Relaxed structures: I4/mmm Mn2Au(001) on Pm-3m Ca3PN(100)

4 cells of Mn2Au(001) on 2 of Ca3PN(100), with [1-10] along [001]; the film is strained by +0.5% and +0.5% in the plane and −0.5% along its normal. The learned potential PET-MAD placed the film on the substrate, for up to three pairs of terminations. DFT then relaxed up to 6 Å on each side of the interface, with the rest of the substrate held and the rest of the film rigid, and the same atoms of each slab alone.

The interface (12 Au, 30 Ca, 24 Mn, 10 N and 10 P atoms), relaxed in r2SCAN+rVV10:
86
Lattice="0 4.6974 0 -9.3948 0 0 0 0 50.4" pbc="T T F"
Ca -1.992 2.349 7.267
P -0.387 4.691 7.631
Ca -7.16 4.694 8.91
Ca -9.29 2.343 9.387
N -2.506 2.345 9.522
N -6.971 2.348 9.557
Ca -2.227 4.695 9.789
Ca -4.748 2.348 10.119
Ca -7.264 2.348 11.865
P -4.595 0.002 12.041
Ca -2.212 2.346 11.963
P -0.056 0.003 12.069
Ca -7.046 0 14.267
Ca -2.349 0 14.267
N -7.046 2.349 14.267
Ca -4.697 2.349 14.267
N -2.349 2.349 14.267
Ca 0 2.349 14.267
P -4.697 0 16.616
P 0 0 16.616
Ca -7.046 2.349 16.616
Ca -2.349 2.349 16.616
Ca -7.046 0 18.965
Ca -2.349 0 18.965
N -7.046 2.349 18.965
Ca -4.697 2.349 18.965
N -2.349 2.349 18.965
Ca 0 2.349 18.965
P -4.697 0 21.313
P 0 0 21.313
Ca -7.046 2.349 21.313
Ca -2.349 2.349 21.313
Ca -7.046 0 23.662
Ca -2.349 0 23.662
N -7.046 2.349 23.662
Ca -4.697 2.349 23.662
N -2.349 2.349 23.662
Ca 0 2.349 23.662
P -9.295 0 25.873
P -4.767 0 25.871
Ca -6.678 2.349 25.948
Ca -2.81 2.349 26.195
Ca -0.046 2.348 27.492
Ca -6.941 4.697 28.068
N -7.168 2.348 28.252
N -2.263 2.348 28.532
Ca -1.84 0 29.207
Ca -4.485 2.348 29.312
Ca -8.035 2.348 30.284
P -6.156 4.696 31.105
Mn -1.434 2.349 32.082
Mn -3.846 4.696 32.138
Mn -8.643 4.696 32.186
Mn -5.973 2.347 32.319
Mn -1.528 0 33.391
Mn -8.502 2.348 33.491
Mn -3.701 2.348 33.507
Mn -6.221 4.695 33.598
Au -8.576 0 34.935
Au -1.418 2.348 34.922
Au -3.84 4.697 34.924
Au -6.131 2.347 34.973
Mn -3.785 2.348 36.348
Mn -6.189 4.696 36.347
Mn -1.494 4.696 36.341
Mn -8.496 2.348 36.354
Mn -6.166 2.348 37.713
Mn -1.469 2.348 37.713
Mn -8.515 4.696 37.713
Mn -3.818 4.696 37.713
Au -8.515 2.348 39.132
Au -3.818 2.348 39.132
Au -6.166 4.696 39.132
Au -1.469 4.696 39.132
Mn -6.166 2.348 40.55
Mn -1.469 2.348 40.55
Mn -8.515 4.696 40.55
Mn -3.818 4.696 40.55
Mn -8.515 2.348 41.918
Mn -3.818 2.348 41.918
Mn -6.166 4.696 41.918
Mn -1.469 4.696 41.918
Au -6.166 2.348 43.337
Au -1.469 2.348 43.337
Au -8.515 4.696 43.337
Au -3.818 4.696 43.337

The slab of Pm-3m Ca3PN(100) alone (30 Ca, 10 N and 10 P atoms), relaxed in r2SCAN+rVV10:
50
Lattice="0 4.6974 0 -9.3948 0 0 0 0 38.4" pbc="T T F"
Ca -1.992 2.349 7.507
P -0.387 4.691 7.871
Ca -7.16 4.694 9.15
Ca -9.29 2.343 9.627
N -6.971 2.348 9.797
N -2.506 2.345 9.761
Ca -2.227 4.695 10.028
Ca -4.748 2.348 10.359
Ca -7.264 2.348 12.105
Ca -2.212 2.346 12.203
P -4.595 0.002 12.281
P -0.056 0.003 12.309
Ca -7.046 0 14.507
Ca -2.349 0 14.507
N -7.046 2.349 14.507
Ca -4.697 2.349 14.507
N -2.349 2.349 14.507
Ca 0 2.349 14.507
P -4.697 0 16.856
P 0 0 16.856
Ca -7.046 2.349 16.856
Ca -2.349 2.349 16.856
Ca -7.046 0 19.204
Ca -2.349 0 19.204
N -7.046 2.349 19.204
Ca -4.697 2.349 19.204
N -2.349 2.349 19.204
Ca 0 2.349 19.204
P -4.697 0 21.553
P 0 0 21.553
Ca -7.046 2.349 21.553
Ca -2.349 2.349 21.553
Ca -7.046 0 23.902
Ca -2.349 0 23.902
N -7.046 2.349 23.902
Ca -4.697 2.349 23.902
N -2.349 2.349 23.902
Ca 0 2.349 23.902
P -9.274 0.002 26.18
P -4.748 0 26.157
Ca -6.92 2.349 26.204
Ca -2.55 2.348 26.292
Ca -0.043 2.351 28.108
Ca -6.906 0.002 28.404
N -2.28 2.35 28.601
N -7.188 2.35 28.701
Ca -4.601 2.351 28.786
Ca -2.498 0.002 29.18
P -5.07 0.002 30.562
Ca -6.637 2.35 30.94

The strained slab of I4/mmm Mn2Au(001) alone (12 Au and 24 Mn atoms), relaxed in r2SCAN+rVV10:
36
Lattice="0 4.6974 0 -9.3948 0 0 0 0 25.6" pbc="T T F"
Mn -8.79 0.001 7.212
Mn -4.092 0.001 7.212
Mn -6.441 2.35 7.212
Mn -1.743 2.35 7.212
Mn -6.441 0.001 8.54
Mn -1.744 0.001 8.54
Mn -8.79 2.35 8.54
Mn -4.092 2.35 8.54
Au -8.79 0.001 9.995
Au -4.092 0.001 9.995
Au -6.441 2.35 9.995
Au -1.743 2.35 9.995
Mn -6.441 0.001 11.399
Mn -1.743 0.001 11.399
Mn -8.79 2.35 11.399
Mn -4.092 2.35 11.399
Mn -8.79 0.001 12.774
Mn -4.092 0.001 12.774
Mn -6.441 2.35 12.774
Mn -1.743 2.35 12.774
Au -6.441 0.001 14.193
Au -1.743 0.001 14.193
Au -8.79 2.35 14.193
Au -4.092 2.35 14.193
Mn -8.79 0.001 15.612
Mn -4.092 0.001 15.612
Mn -6.441 2.35 15.612
Mn -1.743 2.35 15.612
Mn -6.441 0.001 16.979
Mn -1.743 0.001 16.979
Mn -8.79 2.35 16.979
Mn -4.092 2.35 16.979
Au -8.79 0.001 18.398
Au -4.092 0.001 18.398
Au -6.441 2.35 18.398
Au -1.743 2.35 18.398

The interface (12 Au, 30 Ca, 24 Mn, 10 N and 10 P atoms), relaxed in r2SCAN+rVV10:
86
Lattice="0 4.6974 0 -9.3948 0 0 0 0 50.4" pbc="T T F"
N -2.438 2.343 7.248
Ca -3.041 4.697 7.154
Ca -0.342 2.348 7.617
P -9.216 0.001 9.424
Ca -6.713 2.347 9.438
Ca -3.012 2.346 9.444
P -4.734 4.694 9.726
Ca -0.01 2.345 11.532
N -7.024 2.346 11.702
N -2.355 2.347 11.747
Ca -7.08 4.695 11.728
Ca -2.278 4.695 11.709
Ca -4.696 2.343 12.013
P -4.697 0 14.083
P 0 0 14.083
Ca -7.046 2.349 14.083
Ca -2.349 2.349 14.083
Ca -7.046 0 16.432
Ca -2.349 0 16.432
N -7.046 2.349 16.432
Ca -4.697 2.349 16.432
N -2.349 2.349 16.432
Ca 0 2.349 16.432
P -4.697 0 18.781
P 0 0 18.781
Ca -7.046 2.349 18.781
Ca -2.349 2.349 18.781
Ca -7.046 0 21.129
Ca -2.349 0 21.129
N -7.046 2.349 21.129
Ca -4.697 2.349 21.129
N -2.349 2.349 21.129
Ca 0 2.349 21.129
P -4.697 0 23.478
P 0 0 23.478
Ca -7.046 2.349 23.478
Ca -2.349 2.349 23.478
Ca -0.005 2.349 25.569
Ca -7.008 0 25.772
N -7.06 2.349 25.788
Ca -2.4 0 25.943
N -2.322 2.349 25.985
Ca -4.703 2.349 26.055
P -9.357 0 27.804
Ca -7.434 2.349 28.049
P -4.948 0 28.14
Ca -1.768 2.349 28.264
Ca -4.853 2.349 30.049
Ca -7.556 0 30.171
N -7.091 2.349 30.428
Mn -7.261 2.349 32.235
Mn -4.895 0 32.431
Mn -0.479 0.001 32.402
Mn -2.578 2.349 32.399
Mn -7.368 0 33.604
Mn -4.961 2.349 33.628
Mn -0.206 2.349 33.629
Mn -2.684 0 33.705
Au -5.027 0 35.131
Au -0.306 0.001 35.123
Au -7.29 2.349 35.076
Au -2.594 2.349 35.124
Mn -7.35 0 36.516
Mn -2.65 0 36.529
Mn -4.969 2.349 36.52
Mn -0.249 2.349 36.519
Mn -4.978 0 37.89
Mn -0.281 0 37.89
Mn -7.327 2.349 37.89
Mn -2.63 2.349 37.89
Au -7.327 0 39.308
Au -2.63 0 39.308
Au -4.978 2.349 39.308
Au -0.281 2.349 39.308
Mn -4.978 0 40.727
Mn -0.281 0 40.727
Mn -7.327 2.349 40.727
Mn -2.63 2.349 40.727
Mn -7.327 0 42.095
Mn -2.63 0 42.095
Mn -4.978 2.349 42.095
Mn -0.281 2.349 42.095
Au -4.978 0 43.513
Au -0.281 0 43.513
Au -7.327 2.349 43.513
Au -2.63 2.349 43.513

The slab of Pm-3m Ca3PN(100) alone (30 Ca, 10 N and 10 P atoms), relaxed in r2SCAN+rVV10:
50
Lattice="0 4.6974 0 -9.3948 0 0 0 0 38.4" pbc="T T F"
Ca -3.041 4.697 7.574
N -2.438 2.343 7.668
Ca -0.342 2.348 8.038
P -9.216 0.001 9.845
Ca -6.713 2.347 9.859
Ca -3.012 2.346 9.865
P -4.734 4.694 10.147
Ca -0.01 2.345 11.952
N -7.024 2.346 12.123
Ca -7.08 4.695 12.149
Ca -2.278 4.695 12.13
N -2.355 2.347 12.168
Ca -4.696 2.343 12.433
P -4.697 0 14.504
P 0 0 14.504
Ca -7.046 2.349 14.504
Ca -2.349 2.349 14.504
Ca -7.046 0 16.853
Ca -2.349 0 16.853
N -7.046 2.349 16.853
Ca -4.697 2.349 16.853
N -2.349 2.349 16.853
Ca 0 2.349 16.853
P -4.697 0 19.201
P 0 0 19.201
Ca -7.046 2.349 19.201
Ca -2.349 2.349 19.201
Ca -7.046 0 21.55
Ca -2.349 0 21.55
N -7.046 2.349 21.55
Ca -4.697 2.349 21.55
N -2.349 2.349 21.55
Ca 0 2.349 21.55
P -4.697 0 23.899
P 0 0 23.899
Ca -7.046 2.349 23.899
Ca -2.349 2.349 23.899
Ca 0.001 2.348 25.977
Ca -6.992 0 26.277
Ca -2.371 0 26.257
N -7.055 2.349 26.257
N -2.324 2.349 26.287
Ca -4.706 2.349 26.449
P -0.033 0.001 28.274
Ca -2.009 2.348 28.537
P -4.511 0.002 28.584
Ca -7.695 2.35 28.557
Ca -5.006 2.351 30.359
Ca -7.712 0.002 30.837
N -7.109 2.35 30.76

The interface (12 Au, 30 Ca, 24 Mn, 10 N and 10 P atoms), relaxed in r2SCAN+rVV10:
86
Lattice="0 4.6974 0 -9.3948 0 0 0 0 50.4" pbc="T T F"
Ca -3.041 4.697 7.017
N -2.438 2.343 7.111
Ca -0.342 2.348 7.48
P -9.216 0.001 9.287
Ca -6.713 2.347 9.302
Ca -3.012 2.346 9.307
P -4.734 4.694 9.59
Ca -0.01 2.345 11.395
N -7.024 2.346 11.565
N -2.355 2.347 11.611
Ca -7.08 4.695 11.591
Ca -2.278 4.695 11.572
Ca -4.696 2.343 11.876
P -4.697 0 13.947
P 0 0 13.947
Ca -7.046 2.349 13.947
Ca -2.349 2.349 13.947
Ca -7.046 0 16.295
Ca -2.349 0 16.295
N -7.046 2.349 16.295
Ca -4.697 2.349 16.295
N -2.349 2.349 16.295
Ca 0 2.349 16.295
P -4.697 0 18.644
P 0 0 18.644
Ca -7.046 2.349 18.644
Ca -2.349 2.349 18.644
Ca -7.046 0 20.993
Ca -2.349 0 20.993
N -7.046 2.349 20.993
Ca -4.697 2.349 20.993
N -2.349 2.349 20.993
Ca 0 2.349 20.993
P -4.697 0 23.341
P 0 0 23.341
Ca -7.046 2.349 23.341
Ca -2.349 2.349 23.341
Ca -0.011 2.346 25.444
N -7.053 2.347 25.64
Ca -6.989 4.696 25.63
N -2.326 2.347 25.821
Ca -2.398 4.696 25.786
Ca -4.695 2.346 25.929
P -9.384 4.696 27.646
Ca -7.463 2.348 27.898
P -4.835 4.694 27.992
Ca -1.854 2.348 28.121
Ca -4.938 2.345 29.968
Ca -7.76 4.696 30.102
N -7.199 2.347 30.154
Au -7.433 2.346 32.208
Au -2.756 2.345 32.218
Au -5.157 4.693 32.254
Au -0.591 4.693 32.258
Mn -5.138 2.345 33.59
Mn -0.4 2.344 33.563
Mn -7.54 4.694 33.594
Mn -2.865 4.694 33.579
Mn -7.505 2.345 34.976
Mn -2.808 2.345 34.989
Mn -5.178 4.693 35.011
Mn -0.467 4.693 35.004
Au -5.164 2.345 36.392
Au -0.46 2.345 36.385
Au -7.519 4.694 36.389
Au -2.819 4.694 36.39
Mn -7.514 2.345 37.801
Mn -2.816 2.345 37.801
Mn -5.165 4.693 37.801
Mn -0.468 4.693 37.801
Mn -5.165 2.345 39.169
Mn -0.468 2.345 39.169
Mn -7.514 4.693 39.169
Mn -2.816 4.693 39.169
Au -7.514 2.345 40.587
Au -2.816 2.345 40.587
Au -5.165 4.693 40.587
Au -0.468 4.693 40.587
Mn -5.165 2.345 42.006
Mn -0.468 2.345 42.006
Mn -7.514 4.693 42.006
Mn -2.816 4.693 42.006
Mn -7.514 2.345 43.374
Mn -2.816 2.345 43.374
Mn -5.165 4.693 43.374
Mn -0.468 4.693 43.374

The strained slab of I4/mmm Mn2Au(001) alone (12 Au and 24 Mn atoms), relaxed in r2SCAN+rVV10:
36
Lattice="0 4.6974 0 -9.3948 0 0 0 0 25.6" pbc="T T F"
Au -7.514 2.345 7.271
Au -2.816 2.345 7.271
Au -5.165 4.694 7.271
Au -0.467 4.694 7.271
Mn -5.165 2.345 8.587
Mn -0.468 2.345 8.587
Mn -7.514 4.694 8.587
Mn -2.816 4.694 8.587
Mn -7.514 2.345 10.016
Mn -2.816 2.345 10.016
Mn -5.165 4.694 10.016
Mn -0.468 4.694 10.016
Au -5.165 2.345 11.4
Au -0.468 2.345 11.4
Au -7.514 4.694 11.4
Au -2.816 4.694 11.4
Mn -7.514 2.345 12.826
Mn -2.816 2.345 12.826
Mn -5.165 4.694 12.826
Mn -0.468 4.694 12.826
Mn -5.165 2.345 14.193
Mn -0.468 2.345 14.193
Mn -7.514 4.694 14.193
Mn -2.816 4.694 14.193
Au -7.514 2.345 15.612
Au -2.816 2.345 15.612
Au -5.165 4.694 15.612
Au -0.468 4.694 15.612
Mn -5.165 2.345 17.031
Mn -0.468 2.345 17.031
Mn -7.514 4.694 17.031
Mn -2.816 4.694 17.031
Mn -7.514 2.345 18.398
Mn -2.816 2.345 18.398
Mn -5.165 4.694 18.398
Mn -0.468 4.694 18.398
